Relaxed structures from a DFT study of C on B's site beside C on N's site in free-standing monolayer h-BN

They can include metastable forms and reference structures, such as a clean host or a free molecule. Learned potentials proposed many of the starting structures, and made any amorphous part.

A slab (B80C2N80), relaxed in HSE06:
162
Lattice="22.4557 0 0 -11.2278 19.4472 0 0 0 16" pbc="T T F"
C 0 0 7.986
B 2.483 0.013 7.987
B 4.984 -0.001 7.993
B 7.484 -0.001 8.001
B 9.98 -0.002 8.007
B 12.476 -0.002 8.008
B 14.972 -0.001 8.003
B 17.472 -0.001 7.995
B 19.973 0.013 7.989
C 0 1.366 7.989
N 2.525 1.439 7.99
N 5.003 1.438 7.995
N 7.49 1.439 8.001
N 9.982 1.439 8.006
N 12.474 1.439 8.006
N 14.966 1.439 8.001
N 17.453 1.438 7.995
N 19.931 1.439 7.991
B 1.28 2.152 7.991
B 3.764 2.163 7.994
B 6.247 2.161 7.999
B 8.736 2.16 8.003
B 11.228 2.16 8.005
B 13.72 2.16 8.003
B 16.209 2.161 7.998
B 18.692 2.163 7.994
B 21.176 2.152 7.991
N -1.258 3.599 7.995
N 1.258 3.599 7.996
N 3.751 3.602 7.998
N 6.243 3.601 8.001
N 8.735 3.601 8.003
N 11.228 3.601 8.004
N 13.721 3.601 8.002
N 16.213 3.601 7.998
N 18.705 3.602 7.996
B 0 4.307 7.998
B 2.498 4.321 7.999
B 4.995 4.323 8.001
B 7.488 4.322 8.003
B 9.981 4.322 8.003
B 12.475 4.322 8.002
B 14.968 4.322 8
B 17.461 4.323 7.998
B 19.958 4.321 7.997
N -2.498 5.763 8.001
N 0 5.755 8.003
N 2.498 5.763 8.004
N 4.994 5.763 8.004
N 7.487 5.763 8.004
N 9.981 5.762 8.002
N 12.475 5.762 8
N 14.969 5.763 7.999
N 17.462 5.763 7.999
B -3.744 6.482 8.001
B -1.247 6.477 8.004
B 1.247 6.477 8.006
B 3.744 6.482 8.006
B 6.239 6.483 8.005
B 8.734 6.483 8.003
B 11.228 6.482 8
B 13.722 6.483 7.999
B 16.217 6.483 7.999
N -3.744 7.924 8.003
N -1.247 7.921 8.008
N 1.248 7.921 8.01
N 3.744 7.924 8.01
N 6.239 7.924 8.006
N 8.734 7.924 8.002
N 11.228 7.923 7.998
N 13.722 7.924 7.997
N 16.217 7.924 7.999
B -4.99 8.644 8.001
B -2.494 8.641 8.007
B 0 8.641 8.011
B 2.495 8.641 8.012
B 4.991 8.644 8.009
B 7.486 8.644 8.004
B 9.981 8.643 7.999
B 12.475 8.643 7.996
B 14.97 8.644 7.997
N -4.991 10.085 8.001
N -2.495 10.083 8.009
N 0 10.083 8.015
N 2.496 10.083 8.015
N 4.991 10.085 8.01
N 7.486 10.085 8.003
N 9.981 10.084 7.996
N 12.475 10.084 7.993
N 14.97 10.085 7.995
B -6.238 10.805 7.997
B -3.743 10.804 8.006
B -1.247 10.803 8.013
B 1.248 10.803 8.016
B 3.743 10.804 8.013
B 6.238 10.805 8.006
B 8.733 10.804 7.998
B 11.228 10.803 7.992
B 13.723 10.804 7.992
N -6.24 12.247 7.995
N -3.744 12.245 8.006
N -1.248 12.244 8.015
N 1.248 12.244 8.018
N 3.744 12.245 8.014
N 6.24 12.247 8.005
N 8.733 12.245 7.995
N 11.228 12.245 7.988
N 13.723 12.245 7.988
B -7.487 12.967 7.99
B -4.991 12.966 8
B -2.495 12.965 8.01
B 0 12.964 8.017
B 2.496 12.965 8.016
B 4.991 12.966 8.009
B 7.487 12.967 7.998
B 9.98 12.963 7.989
B 12.476 12.963 7.986
N -7.489 14.41 7.988
N -4.993 14.407 7.998
N -2.496 14.405 8.01
N 0 14.405 8.016
N 2.497 14.405 8.015
N 4.993 14.407 8.007
N 7.49 14.41 7.996
N 9.981 14.405 7.986
N 12.475 14.405 7.983
B -8.737 15.13 7.984
B -6.24 15.128 7.992
B -3.744 15.126 8.003
B -1.248 15.125 8.013
B 1.248 15.125 8.015
B 3.744 15.126 8.01
B 6.24 15.128 8
B 8.737 15.13 7.99
B 11.228 15.118 7.983
N -8.742 16.575 7.984
N -6.243 16.568 7.991
N -3.745 16.566 8.002
N -1.248 16.565 8.011
N 1.248 16.565 8.013
N 3.745 16.566 8.008
N 6.243 16.568 7.998
N 8.743 16.575 7.988
N 11.228 16.559 7.982
B -7.49 17.289 7.987
B -4.993 17.286 7.996
B -2.496 17.285 8.006
B 0 17.285 8.012
B 2.496 17.285 8.01
B 4.993 17.286 8.002
B 7.49 17.289 7.992
B 9.994 17.284 7.985
B 12.462 17.284 7.983
N -10.024 18.734 7.985
N -7.501 18.726 7.988
N -4.995 18.726 7.996
N -2.496 18.725 8.005
N 0 18.725 8.01
N 2.497 18.725 8.007
N 4.995 18.726 8
N 7.501 18.726 7.991
N 10.025 18.734 7.986

A slab (B80C2N80, charge -1, net moment 1 μB), relaxed in r2SCAN+rVV10:
162
Lattice="22.4948 0 0 -11.2474 19.4811 0 0 0 16" pbc="T T F"
N 7.504 1.44 7.95
N 10 1.44 7.931
N 12.496 1.44 7.932
B 8.749 2.162 7.936
B 11.248 2.163 7.928
B 13.747 2.162 7.939
N 6.254 3.607 7.948
N 8.75 3.606 7.927
N 11.248 3.606 7.922
N 13.745 3.606 7.934
B 7.497 4.327 7.93
B 9.997 4.327 7.92
B 12.498 4.327 7.924
B 14.999 4.327 7.941
N 2.502 5.779 7.946
N 5.001 5.775 7.93
N 7.5 5.772 7.917
N 9.999 5.771 7.913
N 12.497 5.771 7.918
N 14.996 5.772 7.931
N 17.494 5.775 7.946
B -3.746 6.493 7.942
B -1.247 6.493 7.944
B 1.248 6.492 7.939
B 3.747 6.493 7.928
B 6.247 6.492 7.917
B 8.747 6.492 7.911
B 11.248 6.493 7.914
B 13.749 6.492 7.923
B 16.249 6.492 7.934
N -3.749 7.941 7.927
N -1.249 7.942 7.923
N 1.25 7.942 7.916
N 3.75 7.941 7.909
N 6.249 7.938 7.906
N 8.749 7.937 7.908
N 11.248 7.937 7.914
N 13.747 7.937 7.921
N 16.246 7.938 7.926
B -4.997 8.659 7.925
B -2.497 8.659 7.92
B 0 8.659 7.913
B 2.498 8.659 7.907
B 4.998 8.659 7.904
B 7.498 8.658 7.907
B 9.998 8.659 7.914
B 12.498 8.659 7.921
B 14.998 8.658 7.925
N -4.998 10.103 7.922
N -2.499 10.105 7.911
N 0 10.105 7.902
N 2.5 10.104 7.897
N 4.999 10.103 7.9
N 7.498 10.102 7.91
N 9.998 10.101 7.922
N 12.498 10.101 7.93
N 14.997 10.102 7.929
B -6.248 10.824 7.93
B -3.748 10.824 7.918
B -1.249 10.824 7.905
B 1.25 10.824 7.898
B 3.749 10.824 7.899
B 6.249 10.824 7.909
B 8.748 10.824 7.923
B 11.248 10.825 7.936
B 13.748 10.824 7.937
N -6.248 12.267 7.94
N -3.748 12.267 7.921
N -1.249 12.268 7.905
N 1.25 12.268 7.897
N 3.749 12.267 7.902
N 6.249 12.267 7.918
N 8.747 12.265 7.939
B -4.998 12.989 7.936
B -2.499 12.988 7.916
B 0.001 12.988 7.903
B 2.5 12.988 7.903
B 4.999 12.989 7.916
B 7.499 12.99 7.938
N -4.997 14.43 7.947
N -2.498 14.43 7.923
N 0.001 14.431 7.909
N 2.499 14.43 7.911
N 4.998 14.43 7.929
B -3.749 15.152 7.94
B -1.249 15.152 7.919
B 1.25 15.152 7.913
B 3.75 15.152 7.926
N -3.747 16.593 7.948
N -1.249 16.594 7.926
N 1.25 16.594 7.922
N 3.748 16.593 7.937
B -2.5 17.315 7.939
B 0.001 17.315 7.926
B 2.501 17.315 7.932
N -2.499 18.757 7.942
N 0.001 18.757 7.93
N 2.5 18.757 7.939
B -1.25 19.479 7.934
B 1.251 19.479 7.933
B 2.48 0.006 8.028
B 20.016 0.006 8.028
N 2.533 1.442 8.034
N 5.014 1.438 7.984
N 14.991 1.44 7.953
N 17.482 1.438 7.988
N 19.963 1.442 8.037
B 1.258 2.154 8.036
B 3.756 2.159 8.001
B 6.251 2.161 7.96
B 16.245 2.161 7.966
B 18.74 2.159 8.006
B 21.238 2.154 8.038
N -1.257 3.619 8.005
N 1.258 3.619 8.002
N 3.757 3.611 7.977
N 16.242 3.607 7.958
N 18.739 3.611 7.986
B -2.493 4.327 7.983
B 0 4.321 7.99
B 2.494 4.327 7.976
B 4.995 4.326 7.951
B 17.5 4.326 7.963
N -2.501 5.779 7.955
N 0 5.779 7.956
N 11.248 12.264 7.955
N 13.748 12.265 7.953
B -7.498 12.99 7.955
B 9.998 12.99 7.959
B 12.498 12.99 7.966
N -7.497 14.431 7.972
N 7.498 14.431 7.957
N 9.996 14.426 7.984
N 12.499 14.426 7.99
B -8.75 15.158 7.991
B -6.249 15.154 7.966
B 6.25 15.154 7.951
B 8.751 15.158 7.982
B 11.248 15.154 8.005
N -8.748 16.596 8.007
N -6.247 16.593 7.979
N 6.248 16.593 7.967
N 8.749 16.596 8
N 11.248 16.582 8.027
B -7.501 17.318 7.999
B -5 17.315 7.966
B 5.002 17.315 7.957
B 7.502 17.318 7.992
B 10.005 17.322 8.021
B 12.491 17.322 8.024
N -10.026 18.753 8.05
N -7.507 18.754 8.007
N -4.999 18.756 7.971
N 5.001 18.756 7.967
N 7.508 18.754 8.004
N 10.027 18.753 8.048
B -6.258 19.478 7.989
B -3.752 19.478 7.955
B 3.753 19.478 7.953
B 6.259 19.478 7.987
C 0.001 1.386 8.072
C 11.248 19.47 8.103

A slab (B80C2N80, charge -1, net moment 1 μB), relaxed in HSE06:
162
Lattice="22.4557 0 0 -11.2278 19.4472 0 0 0 16" pbc="T T F"
N 5.004 1.436 0.034
N 7.491 1.437 0.015
N 9.982 1.438 0.008
N 12.474 1.438 0.007
N 14.965 1.437 0.013
N 17.452 1.436 0.031
B 6.24 2.157 0.026
B 8.733 2.158 0.014
B 11.228 2.159 0.01
B 13.723 2.158 0.012
B 16.216 2.157 0.023
N 6.242 3.601 0.032
N 8.735 3.6 0.02
N 11.228 3.6 0.016
N 13.721 3.6 0.017
N 16.214 3.601 0.027
N 18.706 3.604 0.047
B 4.986 4.319 0.04
B 7.483 4.319 0.027
B 9.98 4.32 0.02
B 12.476 4.32 0.018
B 14.973 4.319 0.023
B 17.47 4.319 0.035
N -2.497 5.77 0.047
N 2.498 5.77 0.05
N 4.992 5.765 0.039
N 7.487 5.762 0.03
N 9.981 5.762 0.025
N 12.475 5.762 0.023
N 14.969 5.762 0.025
N 17.464 5.765 0.034
B -3.74 6.482 0.037
B -1.245 6.482 0.047
B 1.245 6.482 0.049
B 3.74 6.482 0.042
B 6.235 6.481 0.034
B 8.732 6.481 0.028
B 11.228 6.481 0.025
B 13.724 6.481 0.024
B 16.221 6.481 0.028
N -3.743 7.928 0.032
N -1.247 7.929 0.039
N 1.248 7.929 0.041
N 3.744 7.928 0.037
N 6.238 7.925 0.032
N 8.733 7.923 0.029
N 11.228 7.923 0.025
N 13.723 7.923 0.024
N 16.218 7.925 0.026
B -4.989 8.644 0.026
B -2.493 8.644 0.032
B 0 8.644 0.037
B 2.494 8.644 0.036
B 4.989 8.644 0.033
B 7.484 8.643 0.029
B 9.98 8.644 0.026
B 12.476 8.644 0.023
B 14.972 8.643 0.023
N -4.99 10.086 0.02
N -2.495 10.087 0.025
N 0 10.088 0.029
N 2.495 10.087 0.03
N 4.99 10.086 0.028
N 7.485 10.084 0.026
N 9.98 10.083 0.024
N 12.476 10.083 0.021
N 14.971 10.084 0.019
B -6.237 10.806 0.017
B -3.742 10.805 0.019
B -1.247 10.805 0.023
B 1.247 10.805 0.026
B 3.742 10.805 0.026
B 6.238 10.806 0.025
B 8.732 10.805 0.024
B 11.228 10.806 0.023
B 13.724 10.805 0.019
N -6.237 12.246 0.012
N -3.742 12.246 0.012
N -1.247 12.247 0.016
N 1.247 12.247 0.019
N 3.742 12.246 0.02
N 6.237 12.246 0.02
N 8.732 12.244 0.022
N 11.228 12.243 0.022
N 13.724 12.244 0.016
B -7.486 12.968 0.013
B -4.99 12.966 0.009
B -2.495 12.966 0.011
B 0 12.966 0.014
B 2.495 12.966 0.016
B 4.99 12.966 0.018
B 7.486 12.968 0.02
B 9.98 12.968 0.023
B 12.476 12.968 0.02
N -7.485 14.406 0.012
N -4.989 14.405 0.005
N -2.494 14.405 0.005
N 0 14.406 0.008
N 2.494 14.405 0.01
N 4.989 14.405 0.013
N 7.485 14.406 0.019
N 9.979 14.402 0.028
N 12.477 14.402 0.025
B -8.735 15.132 0.022
B -6.238 15.127 0.008
B -3.743 15.126 0.004
B -1.247 15.125 0.004
B 1.248 15.125 0.007
B 3.743 15.126 0.01
B 6.239 15.127 0.016
B 8.735 15.132 0.026
B 11.228 15.129 0.038
N -8.732 16.567 0.029
N -6.236 16.564 0.011
N -3.741 16.564 0.002
N -1.247 16.565 0.001
N 1.247 16.565 0.003
N 3.741 16.564 0.007
N 6.236 16.564 0.016
N 8.733 16.567 0.032
B -9.986 17.293 0.047
B -7.489 17.288 0.025
B -4.992 17.285 0.008
B -2.496 17.285 0.001
B 0 17.285 0.001
B 2.496 17.285 0.004
B 4.993 17.285 0.012
B 7.489 17.288 0.028
B 9.987 17.293 0.049
N -7.494 18.721 0.035
N -4.991 18.723 0.013
N -2.495 18.724 0.003
N 0 18.725 0.001
N 2.495 18.724 0.004
N 4.992 18.723 0.014
N 7.494 18.721 0.035
B -6.248 19.444 0.027
B -3.746 19.444 0.01
B -1.248 19.445 0.003
B 1.249 19.445 0.004
B 3.747 19.444 0.01
B 6.248 19.444 0.027
B 2.473 0.005 0.058
B 19.982 0.005 0.057
C 0 1.381 0.114
N 2.528 1.439 0.073
N 19.928 1.439 0.071
B 1.255 2.151 0.085
B 3.748 2.155 0.054
B 18.707 2.155 0.051
B 21.201 2.151 0.084
N -1.255 3.613 0.07
N 1.255 3.613 0.072
N 3.75 3.604 0.051
B -2.489 4.32 0.055
B 0 4.314 0.068
B 2.489 4.32 0.058
N 0 5.77 0.056
N 11.228 16.553 0.055
N -10.01 18.72 0.076
N 10.01 18.72 0.076
C 11.228 19.432 0.141

A slab (B80C2N80, charge -2), relaxed in r2SCAN+rVV10:
162
Lattice="22.4948 0 0 -11.2474 19.4811 0 0 0 16" pbc="T T F"
C 11.248 19.47 7.904
B 2.479 0.005 8.007
B 20.017 0.005 8.007
C 0 1.381 7.959
N 2.532 1.442 7.984
N 5.013 1.438 8.034
N 7.504 1.44 8.05
N 14.992 1.44 8.05
N 17.483 1.438 8.034
N 19.963 1.442 7.984
B 1.261 2.153 7.994
B 3.757 2.159 8.007
B 18.738 2.159 8.007
B 21.235 2.153 7.994
N -1.257 3.616 8.01
N 1.258 3.616 8.01
N 3.757 3.61 8.033
N 6.253 3.607 8.046
N 16.242 3.607 8.046
N 18.739 3.61 8.033
B -2.494 4.327 8.029
B 0 4.321 8.017
B 2.495 4.327 8.029
N 9.996 14.427 8.044
N 12.499 14.427 8.044
B -8.75 15.158 8.036
B 8.751 15.158 8.035
B 11.248 15.154 8.011
N -8.75 16.599 8.023
N -6.248 16.593 8.05
N 6.249 16.593 8.05
N 8.75 16.599 8.023
N 11.248 16.582 7.992
B -7.501 17.317 8.02
B 7.501 17.317 8.02
B 10.006 17.322 8.018
B 12.489 17.322 8.018
N -10.032 18.757 7.982
N -7.509 18.754 8.017
N -5.001 18.756 8.046
N 5.001 18.756 8.045
N 7.51 18.754 8.017
N 10.033 18.757 7.981
B -6.258 19.478 8.03
B -3.752 19.478 8.049
B 3.753 19.478 8.049
B 6.259 19.478 8.03
N 9.999 1.441 8.061
N 12.496 1.441 8.061
B 6.251 2.161 8.051
B 8.749 2.162 8.055
B 11.248 2.164 8.055
B 13.746 2.162 8.055
B 16.244 2.161 8.051
N 8.75 3.606 8.063
N 11.248 3.606 8.06
N 13.745 3.606 8.063
B 4.996 4.326 8.053
B 7.497 4.327 8.051
B 9.997 4.329 8.072
B 12.498 4.329 8.072
B 14.999 4.327 8.051
B 17.499 4.326 8.053
N -2.501 5.778 8.054
N 0 5.776 8.051
N 2.502 5.778 8.054
N 5.001 5.775 8.059
N 7.5 5.772 8.069
N 9.998 5.771 8.068
N 12.497 5.771 8.068
N 14.996 5.772 8.069
N 17.494 5.775 8.059
B -3.747 6.494 8.063
B -1.247 6.493 8.065
B 1.248 6.493 8.065
B 3.748 6.494 8.063
B 6.248 6.493 8.066
B 8.748 6.492 8.077
B 11.248 6.493 8.05
B 13.747 6.492 8.077
B 16.247 6.493 8.066
N -3.75 7.94 8.077
N -1.249 7.941 8.074
N 1.25 7.941 8.074
N 3.75 7.94 8.077
N 6.249 7.938 8.077
N 8.748 7.937 8.071
N 11.248 7.937 8.073
N 13.747 7.937 8.071
N 16.246 7.938 8.077
B -4.999 8.659 8.083
B -2.498 8.659 8.078
B 0 8.66 8.072
B 2.499 8.659 8.078
B 4.999 8.659 8.083
B 7.499 8.658 8.071
B 9.999 8.659 8.082
B 12.497 8.659 8.082
B 14.996 8.658 8.071
N -4.999 10.103 8.082
N -2.499 10.104 8.088
N 0 10.104 8.088
N 2.5 10.104 8.088
N 5 10.103 8.082
N 7.498 10.102 8.079
N 9.998 10.101 8.075
N 12.498 10.101 8.075
N 14.997 10.102 8.079
B -6.249 10.824 8.084
B -3.749 10.824 8.08
B -1.25 10.825 8.096
B 1.25 10.825 8.096
B 3.75 10.824 8.08
B 6.25 10.824 8.084
B 8.749 10.824 8.07
B 11.248 10.826 8.058
B 13.747 10.824 8.07
N -6.248 12.267 8.077
N -3.749 12.267 8.085
N -1.249 12.267 8.087
N 1.25 12.267 8.087
N 3.749 12.267 8.085
N 6.249 12.267 8.076
N 8.747 12.265 8.065
N 11.248 12.264 8.056
N 13.748 12.265 8.065
B -7.499 12.99 8.064
B -4.999 12.988 8.075
B -2.499 12.987 8.091
B 0 12.988 8.067
B 2.499 12.987 8.091
B 4.999 12.988 8.075
B 7.5 12.99 8.064
B 9.998 12.99 8.065
B 12.497 12.99 8.065
N -7.498 14.432 8.056
N -4.998 14.43 8.07
N -2.499 14.43 8.079
N 0 14.43 8.082
N 2.499 14.43 8.079
N 4.999 14.43 8.07
N 7.499 14.432 8.056
B -6.249 15.153 8.067
B -3.748 15.151 8.061
B -1.249 15.151 8.086
B 1.249 15.151 8.086
B 3.749 15.151 8.061
B 6.249 15.153 8.067
N -3.748 16.593 8.063
N -1.249 16.594 8.072
N 1.25 16.594 8.072
N 3.749 16.593 8.063
B -5 17.314 8.059
B -2.5 17.315 8.064
B 0 17.315 8.06
B 2.5 17.315 8.064
B 5.001 17.314 8.059
N -2.499 18.757 8.06
N 0 18.757 8.062
N 2.5 18.757 8.06
B -1.25 19.479 8.067
B 1.251 19.479 8.067

A slab (B80C2N80, charge -2), relaxed in r2SCAN+rVV10:
162
Lattice="22.4948 0 0 -11.2474 19.4811 0 0 0 16" pbc="T T F"
B 2.487 0.01 8.016
B 20.009 0.01 8.014
C 0 1.373 8.031
N 2.53 1.441 8.03
N 5.012 1.44 7.994
N 7.504 1.44 7.973
N 10 1.441 7.957
N 12.496 1.441 7.957
N 14.992 1.44 7.971
N 17.484 1.44 7.993
N 19.965 1.441 8.03
B 1.276 2.154 8.023
B 3.768 2.164 8.014
B 6.257 2.163 7.979
B 8.752 2.163 7.963
B 11.248 2.163 7.956
B 13.744 2.163 7.963
B 16.239 2.163 7.978
B 18.728 2.164 8.013
B 21.219 2.154 8.023
N -1.259 3.607 8.024
N 1.26 3.607 8.023
N 3.758 3.608 8
N 6.254 3.607 7.979
N 8.751 3.606 7.959
N 11.248 3.606 7.954
N 13.745 3.606 7.959
N 16.242 3.607 7.979
N 18.738 3.608 8
B -2.5 4.328 8.008
B 0 4.316 8.02
B 2.501 4.328 8.008
B 5.003 4.329 7.983
B 7.502 4.329 7.968
B 9.999 4.329 7.954
B 12.497 4.329 7.954
B 14.994 4.329 7.968
B 17.493 4.329 7.983
N -2.502 5.774 7.994
N 0 5.767 7.998
N 2.503 5.774 7.993
N 5.002 5.773 7.979
N 7.501 5.772 7.962
N 9.999 5.772 7.954
N 12.497 5.772 7.955
N 14.995 5.772 7.963
N 17.494 5.773 7.98
B -3.75 6.494 7.982
B -1.248 6.49 7.989
B 1.249 6.49 7.988
B 3.751 6.494 7.981
B 6.251 6.494 7.969
B 8.75 6.494 7.957
B 11.248 6.494 7.957
B 13.746 6.494 7.958
B 16.245 6.494 7.97
N -3.75 7.938 7.973
N -1.249 7.936 7.98
N 1.25 7.936 7.979
N 3.751 7.938 7.972
N 6.25 7.937 7.964
N 8.749 7.937 7.959
N 11.248 7.937 7.957
N 13.747 7.937 7.961
N 16.246 7.937 7.966
B -4.999 8.659 7.968
B -2.499 8.657 7.974
B 0.001 8.657 7.976
B 2.5 8.657 7.972
B 5 8.659 7.966
B 7.5 8.659 7.962
B 9.999 8.658 7.959
B 12.497 8.658 7.96
B 14.996 8.659 7.964
N -4.999 10.102 7.967
N -2.499 10.101 7.966
N 0 10.101 7.965
N 2.5 10.101 7.964
N 5 10.102 7.964
N 7.499 10.102 7.964
N 9.998 10.101 7.965
N 12.498 10.101 7.966
N 14.997 10.102 7.967
B -6.249 10.824 7.968
B -3.749 10.823 7.966
B -1.249 10.823 7.962
B 1.25 10.823 7.961
B 3.75 10.823 7.963
B 6.25 10.824 7.965
B 8.749 10.822 7.97
B 11.248 10.822 7.974
B 13.747 10.822 7.972
N -6.25 12.267 7.973
N -3.75 12.266 7.965
N -1.25 12.265 7.96
N 1.251 12.265 7.959
N 3.751 12.266 7.962
N 6.251 12.267 7.969
N 8.749 12.265 7.978
N 11.248 12.265 7.985
N 13.747 12.265 7.982
B -7.5 12.989 7.982
B -5 12.988 7.972
B -2.5 12.987 7.961
B 0.001 12.987 7.96
B 2.501 12.987 7.959
B 5.001 12.988 7.968
B 7.501 12.989 7.978
B 9.998 12.985 7.984
B 12.498 12.985 7.986
N -7.501 14.433 7.992
N -5.001 14.431 7.976
N -2.5 14.43 7.962
N 0 14.43 7.957
N 2.501 14.43 7.959
N 5.002 14.431 7.971
N 7.502 14.433 7.987
N 9.998 14.428 7.998
N 12.498 14.428 8.001
B 11.248 15.144 8.016
B -8.751 15.154 8.006
B -6.25 15.153 7.984
B -3.75 15.151 7.971
B -1.25 15.151 7.958
B 1.251 15.151 7.957
B 3.751 15.151 7.968
B 6.251 15.153 7.979
B 8.752 15.155 8.002
N -8.755 16.602 8.017
N -6.252 16.595 7.991
N -3.751 16.594 7.972
N -1.25 16.594 7.959
N 1.251 16.594 7.958
N 3.752 16.594 7.969
N 6.253 16.595 7.986
N 8.756 16.602 8.012
N 11.248 16.585 8.03
B -7.502 17.317 8.011
B -5.001 17.315 7.981
B -2.5 17.315 7.966
B 0 17.314 7.959
B 2.501 17.315 7.963
B 5.002 17.315 7.977
B 7.503 17.317 8.006
B 10.01 17.313 8.012
B 12.485 17.313 8.015
N -10.038 18.762 8.022
N -7.512 18.757 8.012
N -5.003 18.757 7.985
N -2.5 18.757 7.965
N 0.001 18.757 7.957
N 2.501 18.757 7.963
N 5.004 18.757 7.982
N 7.513 18.757 8.009
N 10.039 18.762 8.021
C -11.247 19.478 8.046
B -6.254 19.479 7.999
B -3.75 19.478 7.975
B -1.249 19.479 7.959
B 1.25 19.479 7.958
B 3.751 19.478 7.972
B 6.255 19.479 7.996

A slab (B80C2N80, charge -2), relaxed in HSE06:
162
Lattice="22.4557 0 0 -11.2278 19.4472 0 0 0 16" pbc="T T F"
C 0 -0.002 0.008
B 2.483 0.012 0.01
B 4.984 -0.002 0.01
B 9.98 -0.002 0.009
B 12.476 -0.002 0.009
B 17.472 -0.002 0.01
B 19.974 0.012 0.01
C 0 1.366 0.007
N 2.525 1.439 0.01
N 5.003 1.438 0.01
N 7.491 1.438 0.009
N 9.982 1.439 0.009
N 12.474 1.439 0.009
N 14.966 1.438 0.009
N 17.454 1.438 0.011
N 19.931 1.439 0.01
B 1.28 2.151 0.009
B 3.764 2.162 0.01
B 6.247 2.16 0.01
B 8.737 2.16 0.009
B 11.228 2.16 0.009
B 13.72 2.16 0.01
B 16.209 2.16 0.01
B 18.692 2.162 0.011
B 21.177 2.151 0.01
N -1.258 3.598 0.01
N 1.258 3.598 0.01
N 3.751 3.602 0.011
N 6.243 3.601 0.009
N 8.735 3.6 0.009
N 11.228 3.6 0.009
N 13.721 3.6 0.01
N 16.213 3.601 0.01
N 18.705 3.602 0.011
B 0 4.307 0.01
B 2.499 4.321 0.01
B 4.996 4.323 0.01
B 7.489 4.322 0.009
B 9.982 4.322 0.01
B 12.475 4.322 0.01
B 14.968 4.322 0.01
B 17.461 4.323 0.011
B 19.958 4.321 0.011
N -2.498 5.762 0.011
N 0 5.755 0.011
N 2.499 5.762 0.01
N 4.994 5.763 0.01
N 7.488 5.763 0.01
N 9.981 5.762 0.01
N 12.475 5.762 0.01
N 14.969 5.763 0.01
N 17.463 5.763 0.01
B -3.744 6.483 0.01
B -1.247 6.477 0.01
B 1.247 6.477 0.01
B 3.745 6.483 0.01
B 6.24 6.483 0.009
B 8.734 6.483 0.01
B 11.228 6.483 0.01
B 13.722 6.483 0.01
B 16.216 6.483 0.01
N -3.743 7.924 0.01
N -1.247 7.92 0.01
N 1.248 7.92 0.009
N 3.744 7.924 0.009
N 6.239 7.924 0.009
N 8.734 7.923 0.009
N 11.228 7.923 0.01
N 13.723 7.923 0.01
N 16.217 7.924 0.01
B -4.991 8.644 0.01
B -2.495 8.642 0.01
B 0 8.641 0.009
B 2.495 8.642 0.009
B 4.992 8.644 0.009
B 7.487 8.644 0.009
B 9.981 8.644 0.01
B 12.475 8.644 0.01
B 14.97 8.644 0.01
N -4.991 10.085 0.01
N -2.495 10.083 0.009
N 0 10.082 0.009
N 2.496 10.083 0.009
N 4.992 10.085 0.009
N 7.486 10.085 0.009
N 9.981 10.084 0.01
N 12.476 10.084 0.01
N 14.97 10.085 0.01
B -6.238 10.805 0.01
B -3.743 10.804 0.009
B -1.247 10.803 0.009
B 1.248 10.803 0.009
B 3.744 10.804 0.009
B 6.239 10.806 0.009
B 8.734 10.804 0.01
B 11.228 10.804 0.01
B 13.723 10.804 0.01
N -6.239 12.247 0.01
N -3.743 12.245 0.009
N -1.248 12.244 0.009
N 1.248 12.244 0.009
N 3.744 12.245 0.009
N 6.24 12.247 0.009
N 8.734 12.245 0.01
N 11.228 12.244 0.01
N 13.723 12.245 0.01
B -7.487 12.967 0.01
B -4.991 12.966 0.009
B -2.495 12.965 0.009
B 0 12.964 0.009
B 2.496 12.965 0.009
B 4.992 12.966 0.009
B 7.488 12.967 0.01
B 9.981 12.963 0.01
B 12.476 12.963 0.01
N -7.489 14.409 0.01
N -4.993 14.407 0.009
N -2.496 14.405 0.009
N 0 14.405 0.009
N 2.497 14.405 0.009
N 4.994 14.407 0.009
N 7.49 14.41 0.01
N 9.981 14.404 0.011
N 12.476 14.404 0.011
B -8.737 15.129 0.01
B -6.24 15.127 0.01
B -3.744 15.125 0.009
B -1.248 15.125 0.009
B 1.249 15.125 0.009
B 3.745 15.126 0.009
B 6.241 15.127 0.009
B 8.737 15.129 0.01
B 11.228 15.117 0.01
N -8.742 16.575 0.01
N -6.243 16.568 0.01
N -3.745 16.566 0.009
N -1.248 16.565 0.009
N 1.249 16.565 0.009
N 3.746 16.566 0.009
N 6.244 16.568 0.01
N 8.743 16.575 0.01
N 11.228 16.558 0.01
B -7.49 17.288 0.009
B -4.993 17.286 0.009
B -2.496 17.285 0.009
B 0 17.285 0.009
B 2.497 17.285 0.009
B 4.994 17.286 0.009
B 7.491 17.288 0.009
B 9.994 17.283 0.01
B 12.462 17.283 0.01
N -10.025 18.734 0.01
N -7.501 18.726 0.01
N -4.995 18.725 0.009
N -2.496 18.725 0.009
N 0 18.725 0.009
N 2.497 18.725 0.009
N 4.996 18.725 0.009
N 7.502 18.726 0.01
N 10.025 18.734 0.01
B -3.744 19.445 0.009
B 3.745 19.445 0.009
